Relaxed surfaces of CuSi4Rb3 (Pmmn)

Miller indices refer to the conventional cell with roughly a = 7.0 Å, b = 12.7 Å, c = 5.7 Å. A slab's termination, or an adsorbate's site, needn't be the most stable one. Unless it was free, the lattice is the bulk crystal's, which may come from another functional.

A (010) slab (2 Cu, 6 Rb and 8 Si atoms), relaxed in r2SCAN:
16
Lattice="5.7115 0 0 0 6.9109 0 0 0 28.8266" pbc="T T F"
Rb 4.84 1.728 8.196
Si 1.87 1.728 10.044
Rb 3.028 5.183 10.928
Si 0.235 0.475 11.273
Cu 3.905 1.728 11.312
Si 0.235 2.981 11.273
Si 1.855 1.728 12.517
Rb 0.958 5.183 14.162
Rb 4.753 1.728 14.665
Si 3.856 5.183 16.31
Cu 1.807 5.183 17.514
Si 5.476 3.93 17.553
Si 5.476 6.436 17.553
Rb 2.684 1.728 17.899
Si 3.842 5.183 18.782
Rb 0.871 5.183 20.631

A (110) slab (4 Cu, 12 Rb and 16 Si atoms), relaxed in r2SCAN:
32
Lattice="5.7115 0 0 0 14.2805 0 0 0 27.9955" pbc="T T F"
Rb 2.993 0.419 7.937
Rb 4.613 4.686 9.429
Rb 0.927 11.373 9.456
Si 0.178 0.923 9.742
Si 5.471 8.064 9.943
Si 1.784 2.621 10.316
Si 3.852 9.728 10.487
Cu 3.841 1.51 10.889
Cu 1.816 8.606 11.03
Si 1.805 0.375 11.42
Si 3.866 7.554 11.655
Si 0.169 2.036 11.965
Si 5.495 9.23 12.163
Rb 0.94 5.742 12.574
Rb 4.715 12.829 12.577
Rb 3.124 3.23 13.946
Rb 2.587 10.148 14.049
Rb 0.997 0.549 15.419
Rb 4.772 7.636 15.422
Si 0.216 4.148 15.832
Si 5.542 11.342 16.03
Si 1.845 5.824 16.34
Si 3.907 13.003 16.575
Cu 3.895 4.772 16.966
Cu 1.871 11.867 17.106
Si 1.859 3.65 17.508
Si 3.927 10.757 17.679
Si 0.241 5.314 18.052
Si 5.533 12.455 18.253
Rb 4.784 2.005 18.539
Rb 1.098 8.691 18.567
Rb 2.718 12.959 20.058

A (120) slab (6 Cu, 18 Rb and 24 Si atoms), relaxed in r2SCAN with the first 28 atoms held:
48
Lattice="5.7115 0 0 0 18.6337 0 0 0 32.4408" pbc="T T F"
Rb 4.813 16.804 12.585
Cu 1.748 2.685 12.744
Rb 3.197 12.002 12.744
Rb 4.813 7.199 12.904
Si 5.417 3.604 13.575
Si 3.783 1.851 13.667
Si 1.929 15.399 14.139
Si 0.294 13.646 14.231
Rb 0.899 10.051 14.902
Rb 2.515 5.248 15.062
Cu 3.963 14.565 15.062
Rb 0.899 0.446 15.221
Si 0.294 15.484 15.893
Si 1.929 13.73 15.985
Si 5.417 6.892 16.548
Si 3.783 8.646 16.456
Rb 4.813 3.297 17.22
Cu 1.748 7.811 17.379
Rb 3.197 17.128 17.379
Rb 4.813 12.326 17.538
Si 5.417 8.73 18.21
Si 3.783 6.977 18.302
Si 1.929 1.892 18.774
Si 0.294 0.138 18.865
Rb 0.899 15.177 19.537
Cu 3.963 1.058 19.697
Rb 2.515 10.374 19.697
Rb 0.899 5.572 19.856
Rb 3.185 7.706 7.582
Rb 5.02 12.239 8.717
Si 0.385 8.61 9.287
Si 2.024 10.366 9.521
Rb 2.595 0.73 10.144
Rb 0.855 4.963 10.325
Cu 4.059 9.383 10.305
Si 2.013 8.399 11.049
Si 0.389 10.143 11.252
Si 3.779 3.558 11.838
Si 5.403 1.783 11.878
Si 0.295 1.983 20.532
Si 1.924 0.233 20.619
Si 3.795 13.82 20.948
Si 5.424 12.07 21.17
Cu 1.76 13.055 21.927
Rb 4.76 17.528 22.29
Si 5.395 14.018 22.718
Si 3.774 12.255 22.891
Rb 0.839 11.347 24.552

A (100) slab (4 Cu, 12 Rb and 16 Si atoms), relaxed in r2SCAN:
32
Lattice="5.7115 0 0 0 12.4969 0 0 0 28.7446" pbc="T T F"
Si 0.397 9.373 8.16
Rb 4.895 6.281 9.016
Rb 4.895 12.465 9.016
Rb 2.493 3.124 9.346
Si 1.983 8.14 9.448
Cu 4.03 9.373 9.419
Si 1.983 10.606 9.448
Si 0.348 9.373 10.683
Si 5.354 3.124 11.201
Si 3.754 1.873 12.479
Cu 1.709 3.124 12.488
Si 3.754 4.376 12.479
Rb 0.88 6.484 12.652
Rb 0.88 12.262 12.652
Rb 3.222 9.373 12.766
Si 5.388 3.124 13.685
Si 0.323 9.373 15.06
Rb 2.489 3.124 15.979
Rb 4.832 0.235 16.093
Rb 4.832 6.013 16.093
Si 1.957 8.121 16.266
Cu 4.003 9.373 16.257
Si 1.957 10.624 16.266
Si 0.358 9.373 17.543
Si 5.364 3.124 18.061
Si 3.728 1.891 19.297
Cu 1.681 3.124 19.325
Si 3.728 4.357 19.297
Rb 3.219 9.373 19.398
Rb 0.816 0.032 19.729
Rb 0.816 6.216 19.729
Si 5.315 3.124 20.585
